Relaxed structures: amorphous Hf62Al38 oxynitride with 22% N

A learned potential made each cell by melting and quenching, and DFT then relaxed it at 0 K.

A cell of the glass, with its volume free (Al14Hf24N14O48), relaxed in r2SCAN+rVV10:
100
Lattice="10.6177 0 0 0 10.6177 0 0 0 10.6177" pbc="T T T"
O 4.114 6.959 0.163
O 5.902 8.669 0.232
O 5.806 5.261 0.409
O 0.613 1.525 0.485
O 8.703 1.464 0.47
Al 1.919 0.346 0.94
O 5.635 1.01 0.951
O 8.619 4.253 1.035
Al 10.002 2.878 1.054
Al 4.675 2.632 1.245
Al 9.069 8.019 1.23
N 3.272 9.661 1.181
O 2.896 2.007 1.449
Al 7.269 1.517 1.502
O 0.879 4.281 1.631
N 9.873 6.439 1.596
O 1.768 7.305 1.599
O 6.404 3.028 1.729
Hf 5.58 6.99 1.662
O 7.548 7.421 2.024
O 9.312 9.215 2.486
O 1.224 10.445 2.603
O 4.193 3.719 2.72
N 10.335 2.38 2.942
Hf 8.332 5.481 2.891
Hf 2.509 8.765 2.854
O 7.943 0.907 3.014
Hf 1.979 3.146 3.011
O 6.159 5.453 3.008
Hf 0.789 6.093 3.063
N 4.202 7.355 3.215
Hf 10.052 0.372 3.37
Al 6.031 3.476 3.384
Al 8.129 8.556 3.674
O 6.481 9.184 3.762
O 7.783 3.636 3.853
N 2.219 4.952 4.009
O 5.401 1.585 4.053
N 9.971 5.026 4.217
Hf 4.26 5.376 4.21
O 1.215 7.772 4.22
O 8.428 7.008 4.422
O 3.432 9.803 4.361
Hf 6.946 0.476 4.731
Hf 9.462 3.032 4.782
Hf 4.959 8.415 4.844
N 2.24 2.423 4.939
O 8.716 9.814 4.896
O 5.491 3.937 5.022
Hf 3.678 1.025 5.083
O 10.284 1.091 5.248
O 5.494 6.647 5.614
Hf 9.397 6.127 6.003
Al 1.608 7.768 6.003
O 5.604 10.138 5.992
N 7.7 1.954 6.067
Hf 1.779 4.176 6.087
Al 6.748 3.658 6.18
O 3.542 5.053 6.237
O 3.38 7.798 6.286
O 0.854 6.181 6.386
O 7.967 4.869 6.519
Hf 9.88 10.226 6.628
O 10.375 3.766 6.715
N 1.007 9.287 6.772
Al 4.319 6.422 6.926
O 9.087 7.956 6.981
N 3.564 0.665 7.072
O 5.805 3.094 7.597
Al 4.896 9.923 7.646
O 2.434 3.291 8.037
O 6.083 8.56 8.012
Hf 7.351 1.544 8.051
O 0.247 0.831 8.186
Hf 2.004 10.342 8.219
Hf 4.136 2.253 8.28
N 8.471 10.441 8.268
Al 9.719 3.924 8.367
O 4.662 6.069 8.575
Hf 8.046 8.35 8.589
O 5.633 0.629 8.737
O 8.11 3.22 8.878
N 3.73 9.058 8.949
O 9.291 5.571 9.06
O 1.04 7.008 9.415
Al 5.314 7.607 9.391
O 7.074 6.801 9.529
O 3.019 1.126 9.691
Hf 9.956 0.163 9.913
N 0.065 3.585 9.851
Hf 1.96 2.982 10.144
Hf 7.575 4.878 10.061
Al 4.177 5.214 10.141
O 4.357 3.324 10.171
N 1.122 9.804 10.156
O 9.041 8.872 10.324
O 2.434 4.938 10.379
Hf 2.327 8.109 10.369
Hf 0.322 5.584 10.549
Hf 4.708 10.209 10.554

A cell of the glass, with its volume free (Al15Hf23N13O49), relaxed in r2SCAN+rVV10:
100
Lattice="10.6661 0 0 0 10.6661 0 0 0 10.6661" pbc="T T T"
O 4.882 2.18 0.176
O 2.532 3.08 0.177
Al 0.931 3.827 0.305
O 3.651 8.419 0.276
O 8.88 8.795 0.529
Hf 2.027 6.998 0.639
O 3.837 5.838 0.724
O 3.094 0.368 0.977
N 8.195 2.756 0.979
O 6.024 4.443 1.132
O 0.833 5.37 1.059
Hf 6.493 1.455 1.209
O 8.709 6.067 1.175
O 5.79 10.155 1.311
Al 4.113 9.657 1.447
O 0.615 2.732 1.689
O 5.93 7.546 1.741
O 0.244 10.389 1.67
Hf 9.624 1.351 1.78
Al 7.909 4.509 1.765
Hf 2.594 1.985 2.131
Hf 7.546 8.967 2.085
N 7.959 0.324 2.439
N 1.29 7.648 2.365
O 3.678 3.519 2.62
Hf 10.348 6.269 2.66
Al 5.396 4.177 2.829
O 9.424 4.355 2.774
Al 0.375 9.127 2.934
O 5.96 2.343 3.026
N 9.41 8.203 3.122
O 3.812 8.893 3.076
Al 0.132 3.444 3.369
O 6.956 4.901 3.401
O 3.695 0.807 3.464
Hf 5.041 7.342 3.618
N 9.862 1.868 3.849
O 4.4 5.446 3.799
O 1.719 2.462 3.943
O 1.26 10.198 4.135
N 0.878 4.972 4.185
N 6.662 8.469 4.151
Al 3.004 10.016 4.191
Hf 7.959 1.098 4.377
Al 4.981 1.621 4.373
Hf 2.935 4.176 4.585
O 9.025 5.987 4.833
Hf 8.556 7.97 4.948
O 6.059 0.393 5.008
Al 7.717 4.673 5.005
O 8.706 10.055 5.115
O 7.514 2.908 5.226
Hf 0.544 1.388 5.374
N 4.354 2.928 5.408
Al 10.473 5.195 5.644
O 4.565 7.571 5.685
O 3.657 10.008 5.812
Hf 5.823 9.262 6.021
O 9.983 8.288 6.41
O 9.291 1.446 6.548
O 1.369 2.879 6.462
O 9.221 4.193 6.482
O 3.355 5.031 6.508
O 6.652 5.086 6.451
O 7.258 7.887 6.666
O 0.764 10.628 6.788
Al 8.157 2.783 6.942
Hf 5.136 3.753 7.072
Hf 9.195 10.143 7.077
N 0.557 5.598 7.242
O 7.124 10.311 7.399
O 6.458 2.309 7.549
Hf 3.675 6.807 7.498
Hf 2.561 10.059 7.542
O 2.166 8.124 7.558
Hf 1.907 4.202 7.92
Hf 6.992 6.496 8.077
Hf 0.09 7.431 8.118
Al 9.732 4.64 8.265
N 4.361 0.237 8.404
Al 6.147 0.74 8.382
O 5.098 7.835 8.395
O 3.684 3.1 8.545
O 8.608 3.26 8.637
O 9.647 9.25 8.743
N 9.021 6.276 8.775
N 5.428 5.282 8.913
O 2.735 5.751 9.041
O 1.715 0.104 9.322
O 0.39 3.865 9.315
O 7.101 1.03 9.847
Hf 3.337 1.291 9.76
Al 8.491 2.134 9.943
O 7.054 7.411 9.947
N 0.711 7.862 10.039
O 9.833 1.05 10.326
Hf 4.456 4.199 10.379
Al 8.735 7.152 10.442
Hf 0.031 9.775 10.369
Hf 5.17 7.151 10.502

A cell of the glass, with its volume free (Al14Hf24N14O48), relaxed in r2SCAN+rVV10:
100
Lattice="10.6137 0 0 0 10.6137 0 0 0 10.6137" pbc="T T T"
O 7.524 2.322 0.215
N 0.687 10.354 0.28
Al 9.51 9.972 0.459
Hf 1.836 1.406 0.695
N 10.56 2.879 0.884
O 2.77 4.104 0.882
O 6.853 9.244 0.887
Hf 6.801 0.584 0.987
O 0.881 6.213 1.08
Hf 1.277 8.266 1.056
O 3.311 0.244 1.194
O 6.312 6.167 1.255
N 9.72 8.284 1.256
O 8.823 5.234 1.357
Al 5.773 7.975 1.415
Hf 4.594 4.898 1.591
N 8.764 0.238 1.892
Hf 0.986 4.299 1.975
O 5.727 3.504 2.116
O 5.597 0.729 2.555
O 4.666 8.732 2.619
Hf 9.828 1.861 2.667
N 1.549 2.179 2.658
Al 4.065 10.364 2.651
O 1.996 8.214 2.818
Hf 7.692 5.768 3.008
O 6.866 7.702 3.024
Hf 8.558 8.946 2.97
O 7.899 2.492 3.203
O 4.658 6.071 3.288
Al 5.927 2.276 3.369
O 10.319 4.049 3.608
O 2.037 5.368 4.036
O 10.299 8.966 4.008
O 3.154 0.126 4.131
Al 2.659 1.867 4.051
O 4.287 2.619 4.174
O 8.984 6.793 4.153
Al 5.139 7.929 4.15
O 7.195 4.592 4.543
O 9.911 1.353 4.605
Hf 1.391 7.651 4.594
Al 3.648 5.811 4.717
O 7.962 9.83 4.727
O 6.376 1.533 5.023
Hf 8.195 2.595 5.247
N 3.386 7.639 5.182
Hf 0.754 4.322 5.335
O 1.786 2.578 5.437
O 6.051 7.119 5.443
O 5.295 9.482 5.485
Hf 9.9 10.181 5.568
O 4.444 4.687 5.844
O 1.277 9.316 5.78
Al 9.366 6.989 5.908
Hf 3.224 9.743 6.018
Al 6.783 10.508 6.067
Hf 4.967 2.583 6.185
O 9.76 3.474 6.245
Hf 6.321 5.344 6.35
N 0.435 6.221 6.272
O 8.334 0.799 6.586
N 3.59 1.168 6.692
O 8.201 6.08 6.843
O 9.394 8.552 6.799
N 7.004 3.408 6.863
Al 5.596 8.158 6.886
O 0.098 0.632 7.43
Hf 1.763 1.862 7.411
O 6.952 9.139 7.384
O 5.918 1.009 7.529
O 1.754 3.947 7.641
Hf 8.895 4.436 7.8
O 5.545 6.611 7.893
O 4.262 8.893 7.911
O 2.308 10.301 7.93
Al 9.119 0.901 8.164
O 4.667 3.246 8.235
Al 0.902 6.095 8.202
Al 8.368 8.672 8.314
Hf 4.158 0.483 8.649
O 8.853 2.49 8.735
O 2.669 6.158 8.77
Hf 6.532 2.627 8.919
Hf 0.741 9.584 8.944
N 0.209 7.643 9.085
Al 3.61 7.679 9.194
Hf 3.11 4.07 9.28
N 7.377 4.537 9.289
N 10.197 4.994 9.255
N 9.06 10.092 9.273
N 2.604 1.961 9.372
O 7.961 7.378 9.481
Hf 6.315 6.178 9.724
O 5.542 1.035 10.03
O 2.438 8.667 10.018
O 4.779 4.852 10.188
Hf 9.675 6.715 10.485
O 4.85 7.595 10.467
Hf 8.956 3.699 10.607

A cell of the glass, with its volume free (Al15Hf23N13O49), relaxed in r2SCAN+rVV10:
100
Lattice="10.5902 0 0 0 10.5902 0 0 0 10.5902" pbc="T T T"
Hf 3.818 0.295 0.013
N 5.747 4.166 0.145
Al 7.017 2.854 0.326
O 9.421 6.551 0.27
Al 5.415 8.117 0.295
O 3.566 2.268 0.377
O 6.974 7.308 0.362
N 8.894 3.043 0.51
O 8.14 0.433 0.561
Al 3.24 6.123 0.824
O 1.842 7.217 0.771
N 5.299 9.824 0.818
Hf 1.086 9.125 1.034
Al 9.423 1.426 1.44
Al 4.695 3.346 1.515
O 4.491 7.183 1.501
O 10.535 0.052 1.602
O 3.375 4.609 1.639
O 6.044 2.01 1.665
Hf 10.388 4.296 1.66
O 2.616 10.399 1.774
Hf 8.303 7.179 1.881
Hf 6.66 0.074 1.992
O 0.364 2.457 2.206
O 10.362 8.053 2.395
O 7.833 9.044 2.415
O 9.077 5.493 2.803
O 3.462 2.495 2.93
N 1.144 5.241 2.918
Hf 1.737 1.126 2.989
O 8.562 1.1 2.993
O 6.76 6.334 2.962
O 5.52 3.954 3.18
Al 5.128 7.008 3.168
Hf 2.849 4.422 3.626
Hf 9.432 9.712 3.597
O 5.52 0.21 3.742
Hf 7.372 4.527 3.872
Hf 0.132 6.655 3.919
N 0.68 10.375 4.086
N 3.912 6.136 4.24
O 5.705 8.306 4.233
Hf 5.037 2.1 4.257
O 9.148 3.503 4.338
Al 8.496 1.774 4.662
N 9.125 7.887 4.713
O 6.923 2.603 4.805
O 2.713 1.12 4.886
O 1.592 3.476 5.087
Al 5.107 9.8 5.214
O 8.335 10.523 5.15
O 1.411 7.669 5.302
O 4.148 3.63 5.445
Al 3.209 7.278 5.549
Hf 7.251 7.688 5.501
O 3.497 9.052 5.513
N 6.863 5.545 5.626
Al 4.892 5.273 5.704
O 10.303 5.707 5.729
Hf 1.713 10.03 5.734
Hf 10.396 3.721 5.996
O 4.922 0.985 6.066
O 9.655 1.792 6.094
Hf 2.701 2.461 6.595
O 5.964 8.998 6.589
Al 9.017 0.265 6.797
Hf 10.31 7.59 6.765
N 4.077 6.335 6.917
N 10.522 9.662 7.002
Al 7.538 4.812 7.25
O 8.285 7.824 7.22
O 2.026 0.67 7.377
O 7.397 0.546 7.544
O 6.232 3.689 7.506
O 1.119 3.366 7.675
O 9.032 3.954 7.661
Hf 5.701 1.744 7.772
O 1.656 7.419 8.147
N 3.882 2.988 8.262
Al 5.697 9.26 8.286
O 9.857 6.452 8.389
Al 3.36 6.968 8.423
O 6.987 5.872 8.58
O 4.767 0.117 8.73
O 9.478 0.924 8.807
Hf 0.706 10.494 8.796
Hf 5.16 4.757 8.977
O 4.719 7.984 9.201
O 7.236 9.215 9.221
Hf 10.005 3.021 9.267
Hf 8.186 7.329 9.262
Al 7.819 0.369 9.39
O 6.74 1.804 9.548
N 3.236 5.553 9.647
O 1.053 1.811 9.743
Hf 2.44 3.4 9.697
Hf 0.699 6.498 9.777
O 10.529 8.819 9.947
O 2.26 9.815 9.948
N 0.614 4.458 10.302

A cell of the glass, with its volume free (Al14Hf24N14O48), relaxed in r2SCAN+rVV10:
100
Lattice="10.6324 0 0 0 10.6324 0 0 0 10.6324" pbc="T T T"
N 3.321 7.168 0.147
O 10.109 1.107 0.236
O 5.675 5.224 0.229
Hf 10.005 8.868 0.209
O 4.032 9.787 0.195
Hf 7.243 0.523 0.314
N 2.19 1.376 0.382
Hf 2.326 3.455 0.496
O 8.557 7.527 0.734
O 8.356 4.819 0.965
Hf 9.503 2.904 1.055
Hf 5.512 3.376 1.096
Al 1.855 7.699 1.116
O 5.283 1.311 1.152
O 1.125 9.34 1.288
O 0.627 4.012 1.512
O 6.534 9.625 1.494
N 3.731 4.135 1.733
Hf 4.345 6.101 1.661
Al 1.551 0.4 1.813
Al 7.628 8.355 1.999
O 8.231 1.276 2.147
O 6.602 6.722 2.081
O 9.201 9.35 2.239
Hf 4.611 10.18 2.173
N 2.201 6.481 2.489
O 4.475 8.157 2.647
Al 0.773 5.328 2.774
N 0.398 1.158 3.031
N 6.455 3.646 2.955
Hf 8.007 5.161 2.975
Al 9.417 0.3 3.14
O 9.298 3.613 3.084
O 9.895 6.275 3.139
O 2.744 10.408 3.092
Hf 6.883 1.764 3.739
O 4.881 5.962 3.815
Al 5.839 7.498 3.807
O 7.558 8.11 3.814
N 5.586 0.208 3.857
Hf 2.983 7.445 4.143
Hf 9.646 8.057 4.197
O 1.118 4.386 4.282
O 1.162 8.272 4.277
Hf 10.58 2.706 4.417
O 9.916 9.979 4.59
O 8.781 1.507 4.665
Hf 1.293 10.329 4.722
O 3.779 3.482 4.806
Hf 5.557 4.213 4.961
O 7.648 5.436 5.024
N 4.779 8.204 5.221
Al 2.502 4.483 5.414
O 1.232 1.575 5.506
N 6.53 2.433 5.641
Hf 5.058 10.142 5.63
O 2.913 6.207 5.682
O 9.241 7.732 6.074
O 3.082 10.397 6.069
Al 8.268 2.364 6.203
O 9.76 3.29 6.325
O 0.938 9.427 6.638
N 5.415 4.958 6.855
Hf 4.684 6.868 6.938
O 6.652 10.363 6.852
Hf 8.197 6.112 6.953
Hf 2.408 1.624 7.116
N 2.277 3.761 7.085
O 6.638 7.464 7.203
Al 6.193 1.338 7.643
N 10.237 5.861 7.562
Al 2.489 9.285 7.607
N 4.409 1.856 7.705
Hf 10.512 7.962 7.741
O 7.788 2.175 7.923
Hf 4.084 4.037 8.095
Hf 0.376 4.061 8.061
O 4.225 8.709 8.095
O 1.853 7.699 8.195
O 0.847 1.95 8.381
O 3.72 5.994 8.506
Hf 7.037 9.083 8.522
O 2.5 0.107 8.665
O 7.644 5.024 8.732
O 8.655 7.713 8.683
Al 8.099 3.373 9.167
O 0.152 9.679 9.187
N 6.055 0.309 9.288
Al 2.204 6.463 9.441
O 1.748 4.705 9.593
Al 0.827 0.711 9.657
O 9.762 3.528 9.668
Hf 4.102 0.948 9.768
O 6.094 7.845 9.866
Al 4.385 8.337 9.891
O 4.178 3.065 9.982
O 8.312 9.817 9.989
Hf 7.392 6.219 10.403
O 0.632 7.216 10.518
O 7.425 2.622 10.628

A cell of the glass, with its volume free (Al14Hf24N14O48), relaxed in r2SCAN+rVV10:
100
Lattice="10.7026 0 0 0 10.7026 0 0 0 10.7026" pbc="T T T"
N 7.158 9.889 0.232
N 7.208 2.279 0.255
N 9.791 8.831 0.349
Al 6.238 0.789 0.382
O 4.265 9.206 0.377
O 10.063 0.878 0.559
O 5.368 5.619 0.701
Al 6.523 4.054 0.823
Al 2.662 8.624 0.833
O 1.726 10.192 0.867
Hf 8.927 2.456 1.42
Hf 9.805 5.347 1.441
O 3.024 3.245 1.472
Al 7.967 8.502 1.475
O 5.04 0.832 1.698
N 8.015 4.409 1.935
O 1.128 5.482 2.041
O 6.282 8.025 1.986
Hf 10.529 9.958 1.959
Al 5.109 6.718 2.093
O 9.033 7.009 2.155
Al 4.37 2.366 2.276
N 3.461 7.66 2.327
O 5.705 3.456 2.362
N 10.491 3.338 2.589
Hf 4.655 9.609 2.554
N 8.699 9.537 2.866
O 8.345 1.541 3.128
Hf 1.804 3.699 3.108
N 0.726 8.555 3.144
Hf 1.778 6.824 3.298
O 3.03 10.314 3.323
O 0.246 0.599 3.553
O 5.48 5.897 3.634
Hf 7.015 4.434 3.741
O 3.562 2.434 3.83
O 2.836 5.212 4.069
Hf 9.57 7.901 4.132
Hf 7.563 10.536 4.24
Hf 9.967 2.28 4.278
N 5.685 9.777 4.289
O 8.04 6.137 4.54
Hf 1.508 10.043 4.609
O 1.097 3.005 4.894
N 0.107 6.291 4.913
O 6.223 1.629 5.017
Al 4.662 2.465 5.203
N 8.466 3.582 5.201
O 7.969 8.73 5.271
O 5.455 4.074 5.384
Hf 4.266 5.65 5.397
Al 7.07 7.239 5.496
N 10.668 8.921 5.722
O 8.706 0.852 5.775
O 5.361 7.273 5.844
O 2.919 9.069 5.815
Al 7.483 2.259 6.082
Hf 4.93 9.316 6.104
Hf 9.312 5.304 6.186
N 1.219 0.587 6.369
Al 1.762 2.375 6.427
Al 0.857 7.24 6.407
O 2.632 6.371 6.535
O 3.541 2.684 6.59
O 4.27 0.272 6.989
O 7.86 6.608 6.983
Hf 10.011 10.397 7.005
O 6.578 2.471 7.616
O 0.94 3.299 7.594
O 6.421 9.147 7.575
O 0.007 6.177 7.684
Hf 2.409 10.067 7.683
O 9.125 4.138 7.885
O 1.398 8.22 7.869
Al 7.679 7.973 8.075
Hf 4.613 1.898 8.299
O 3.901 8.68 8.384
N 9.177 8.929 8.368
O 8.916 1.146 8.542
O 4.693 5.986 8.48
Hf 2.923 6.792 8.531
O 0.531 10.432 8.852
O 2.871 0.872 9.033
Hf 0.214 4.388 9.023
Hf 8.011 2.955 9.08
O 5.499 0.53 9.479
O 6.76 7.463 9.542
Hf 10.676 7.82 9.488
O 2.169 5.17 9.552
Hf 5.543 9.202 9.554
O 4.292 3.199 9.726
Al 5.906 5.916 9.698
O 6.963 4.568 9.794
Hf 8.879 10.319 9.932
Hf 1.278 0.924 10.244
O 1.311 2.908 10.255
O 10.174 6.053 10.29
O 1.923 7.721 10.256
O 9.567 3.57 10.434
Al 2.835 3.784 10.448
